Relaxed structures from a DFT study of a vacancy of O in Sc2O3 (Ia-3)

They can include metastable forms and reference structures, such as a clean host or a free molecule. Learned potentials proposed many of the starting structures, and made any amorphous part.

A periodic cell (O191Sc128), relaxed in r2SCAN:
319
Lattice="9.8338 9.8338 -9.8338 -9.8338 9.8338 9.8338 9.8338 -9.8338 9.8338" pbc="T T T"
Sc 7.375 7.375 -7.376
Sc 9.48 9.835 -7.376
O 10.899 6.436 -6.086
O 8.767 8.316 -6.086
O 6.436 6.085 -5.984
O 8.314 11.008 -5.988
Sc 12.29 5.271 -4.919
Sc 7.376 9.484 -4.92
Sc 9.833 7.376 -4.563
Sc 4.921 12.296 -4.567
O 8.313 6.086 -3.85
O 6.438 11.006 -3.852
O 5.985 8.317 -3.75
O 3.851 6.436 -3.748
O 6.083 3.853 -3.396
O 11.001 5.985 -3.397
O 8.665 8.768 -3.398
O 3.751 10.904 -3.4
Sc 2.456 2.458 -2.456
Sc 7.374 2.462 -2.455
Sc 12.29 2.458 -2.459
Sc 4.56 4.917 -2.455
Sc 9.48 4.918 -2.458
Sc 14.391 4.916 -2.464
Sc 7.374 7.377 -2.46
Sc 5.272 9.837 -2.461
Sc 2.46 12.296 -2.461
Sc 4.565 14.752 -2.459
Sc 2.455 17.209 -2.456
O 11.001 3.85 -1.52
O 6.082 5.986 -1.519
O 3.752 8.769 -1.522
O 8.666 10.902 -1.52
O 5.982 1.522 -1.166
O 15.816 1.515 -1.173
O 3.845 3.401 -1.165
O 13.68 3.396 -1.171
O 8.765 6.438 -1.169
O 10.902 8.314 -1.168
O 5.985 11.356 -1.17
O 3.851 13.233 -1.17
O 1.518 1.169 -1.066
O 11.352 1.168 -1.067
O 8.314 3.751 -1.066
O 3.389 6.09 -1.061
O 13.233 6.085 -1.065
O 6.437 8.667 -1.068
O 1.521 11.006 -1.071
O 3.397 15.919 -1.067
Sc 9.833 2.459 -0.353
Sc 4.916 7.377 -0.354
Sc 7.374 0.355 0.002
Sc 17.207 0.351 -0.002
Sc 2.448 4.566 0.003
Sc 12.292 4.564 0
Sc 7.374 5.272 0
Sc 2.462 9.486 -0.005
Sc 7.375 10.188 -0.001
Sc 2.458 14.397 0
Sc 14.746 2.454 0.349
Sc 0.002 7.396 0.329
Sc 4.914 2.461 0.355
Sc 9.834 7.376 0.353
Sc 4.918 12.293 0.352
Sc -0.001 17.209 0.353
O 3.399 1.168 1.068
O 13.229 1.168 1.067
O 6.435 3.75 1.068
O 1.462 6.082 1.069
O 11.352 6.086 1.067
O 8.315 8.666 1.066
O 3.398 11.003 1.065
O 1.518 15.919 1.067
O -1.067 1.518 1.166
O 8.766 1.521 1.169
O 1.074 3.39 1.173
O 10.901 3.398 1.169
O 5.983 6.438 1.168
O 3.844 8.311 1.166
O -1.067 11.34 1.169
O 1.065 13.23 1.168
O 1.167 -1.067 1.519
O 11.002 -1.067 1.52
O 6.085 1.069 1.521
O 15.92 1.067 1.518
O 3.745 3.854 1.519
O 13.583 3.853 1.519
O 8.664 5.985 1.519
O 1.172 8.778 1.512
O 6.084 10.9 1.518
O 3.747 13.683 1.519
O -1.169 15.817 1.519
Sc 2.457 -2.458 2.458
Sc 7.375 -2.458 2.459
Sc 12.293 -2.458 2.459
Sc 4.564 0 2.459
Sc 9.481 0.001 2.459
Sc 14.399 0.001 2.457
Sc 2.46 2.458 2.461
Sc 7.374 2.46 2.459
Sc 12.294 2.462 2.458
Sc 0.352 4.908 2.461
Sc 5.269 4.919 2.458
Sc 10.186 4.918 2.458
Sc 2.447 7.376 2.456
Sc 7.374 7.376 2.458
Sc -0.351 9.829 2.463
Sc 4.56 9.832 2.456
Sc 9.481 9.834 2.458
Sc -2.458 12.29 2.46
Sc 2.457 12.292 2.458
Sc 7.374 12.291 2.458
Sc 0.352 14.75 2.458
O 6.085 -1.067 3.397
O 15.92 -1.067 3.397
O 1.169 1.065 3.399
O 11.003 1.069 3.396
O -1.162 3.857 3.396
O 8.664 3.851 3.398
O 3.743 5.986 3.392
O 13.584 5.986 3.395
O 6.082 8.766 3.396
O 1.167 10.901 3.399
O -1.17 13.683 3.397
O 3.747 15.818 3.397
O 10.901 -3.398 3.749
O 8.766 -1.519 3.748
O 13.687 1.522 3.746
O 5.982 3.398 3.749
O 15.824 3.405 3.743
O 10.901 6.437 3.748
O 8.766 8.313 3.747
O 3.848 11.351 3.747
O 5.983 13.231 3.748
O 13.234 -1.167 3.848
O 8.314 1.169 3.85
O 3.852 1.517 3.75
O 11.353 3.75 3.849
O 6.434 6.086 3.85
O 1.068 6.432 3.75
O -1.07 8.324 3.758
O 3.39 8.664 3.845
O 8.313 11.001 3.849
O 1.518 13.582 3.848
O 6.436 -3.748 3.851
O 3.397 -1.169 3.85
O 1.524 3.743 3.856
O -3.408 6.097 3.86
O -1.52 11.005 3.852
Sc 4.916 -2.458 4.564
Sc 14.752 -2.458 4.563
Sc 0.002 2.458 4.565
Sc 9.834 2.46 4.562
Sc 4.913 7.375 4.56
Sc -0.001 12.293 4.565
Sc 12.292 -4.563 4.917
Sc 7.375 -0.353 4.917
Sc 2.459 0.352 4.918
Sc 12.295 0.356 4.913
Sc -2.456 4.573 4.913
Sc 7.374 4.564 4.917
Sc 2.458 5.27 4.917
Sc 12.293 5.271 4.915
Sc -2.459 9.488 4.928
Sc 7.374 9.478 4.915
Sc 2.456 10.186 4.917
Sc -2.46 14.398 4.918
Sc 9.834 -2.458 5.269
Sc 4.917 2.458 5.271
Sc -0.004 7.373 5.269
Sc 9.833 7.375 5.27
Sc -4.919 12.294 5.272
Sc 4.915 12.291 5.268
O 8.315 -3.749 5.988
O 1.52 -1.169 5.985
O 11.354 -1.166 5.976
O 6.437 1.169 5.986
O 3.399 3.747 5.986
O 13.234 3.751 5.982
O -1.522 6.088 5.989
O 8.314 6.085 5.983
O 1.517 8.664 5.984
O -3.399 11.007 5.99
O 6.432 10.998 5.979
O 3.394 13.581 5.981
O 3.846 -3.398 6.083
O 5.984 -1.517 6.085
O 1.067 1.518 6.087
O 10.904 1.523 6.082
O -1.067 3.401 6.083
O 8.766 3.397 6.086
O -5.987 6.438 6.088
O 3.848 6.436 6.084
O -3.852 8.318 6.092
O 5.982 8.312 6.083
O 1.065 11.352 6.086
O -1.069 13.233 6.086
O 6.083 -5.987 6.436
O 11.003 -3.848 6.438
O 8.666 -1.066 6.435
O 3.749 1.066 6.438
O 6.086 3.849 6.438
O -3.746 3.854 6.433
O 1.167 5.983 6.437
O 11.001 5.983 6.436
O -1.17 8.767 6.442
O 8.664 8.766 6.435
O -6.087 10.902 6.438
O 3.746 10.9 6.435
Sc 9.481 -4.918 7.376
Sc 2.459 -2.459 7.376
Sc 7.375 -2.458 7.377
Sc 12.295 -2.455 7.37
Sc 0.353 -0.001 7.376
Sc 5.271 0 7.376
Sc 10.189 0.006 7.366
Sc -2.457 2.462 7.373
Sc 2.459 2.458 7.376
Sc 7.376 2.457 7.377
Sc -0.354 4.918 7.377
Sc 4.563 4.916 7.375
Sc 9.48 4.916 7.375
Sc -2.459 7.378 7.38
Sc 2.457 7.374 7.375
Sc 7.374 7.374 7.374
Sc -4.567 9.836 7.38
Sc 0.352 9.833 7.377
Sc 5.267 9.831 7.373
Sc 7.376 12.283 7.367
O 11.001 -5.984 8.316
O 6.071 -3.835 8.292
O 3.752 -1.07 8.318
O 8.666 1.064 8.316
O 1.169 3.849 8.315
O 11.002 3.85 8.314
O -3.749 5.985 8.317
O 6.085 5.982 8.315
O -6.088 8.767 8.316
O 3.747 8.765 8.314
O -1.17 10.903 8.316
O 8.664 10.896 8.314
O 10.905 -1.51 8.649
O 8.314 -6.099 8.749
O 8.756 -3.407 8.684
O 5.987 1.517 8.668
O 3.851 3.396 8.666
O -1.068 6.436 8.668
O 8.766 6.435 8.665
O 1.067 8.314 8.666
O 10.899 8.314 8.666
O 6.439 -1.168 8.768
O 1.521 1.167 8.768
O -1.519 3.749 8.767
O 8.315 3.746 8.768
O 3.397 6.084 8.766
O -3.4 8.667 8.771
O 6.434 8.663 8.765
Sc 9.831 -7.373 9.483
Sc 4.924 -2.46 9.481
Sc 0 2.458 9.48
Sc 9.834 2.456 9.481
Sc -4.919 7.375 9.482
Sc 4.916 7.374 9.48
Sc 7.348 -4.601 9.793
Sc 2.461 -0.355 9.834
Sc 7.375 0.348 9.835
Sc 2.458 4.563 9.834
Sc -2.459 5.27 9.835
Sc 7.375 5.269 9.834
Sc -7.377 9.482 9.835
Sc 2.458 9.48 9.834
Sc 4.918 2.458 10.188
Sc 0 7.376 10.188
O 6.423 -6.095 10.89
O 8.312 -1.198 10.909
O 3.397 1.168 10.902
O -3.398 3.748 10.901
O 6.437 3.746 10.902
O 1.52 6.085 10.901
O -1.519 8.666 10.902
O 8.313 8.664 10.901
O 6.032 -3.404 11
O 3.858 -1.525 11.006
O -1.068 1.52 11.002
O 1.067 3.398 11.003
O -3.85 6.436 11.003
O 5.984 6.435 11.002
O -5.985 8.314 11.003
O 3.85 8.314 11.002
O 1.171 -1.067 11.352
O 6.086 1.063 11.354
O 3.748 3.849 11.353
O -1.169 5.985 11.354
Sc 7.38 -7.367 12.281
Sc 5.28 -4.914 12.29
Sc 2.459 -2.46 12.292
Sc 7.353 -2.433 12.312
Sc 4.558 0.005 12.295
Sc 2.457 2.46 12.293
Sc -4.565 4.917 12.293
Sc 0.352 4.917 12.292
Sc 5.27 4.916 12.293
O 6.079 -1.051 13.245
O 1.167 1.068 13.231
O -1.17 3.85 13.23
O 3.748 5.984 13.232
O 3.846 1.523 13.584
O 5.984 3.396 13.583
O 3.392 -1.167 13.684
O 1.519 3.749 13.684
Sc 4.909 -2.453 14.407
Sc -0.001 2.459 14.396
Sc 2.455 0.355 14.752
Sc -2.46 4.563 14.751
O 1.518 -1.169 15.819
O 3.395 3.749 15.82
O 1.065 1.52 15.92
O -1.067 3.398 15.915
Sc 0.352 0 17.21
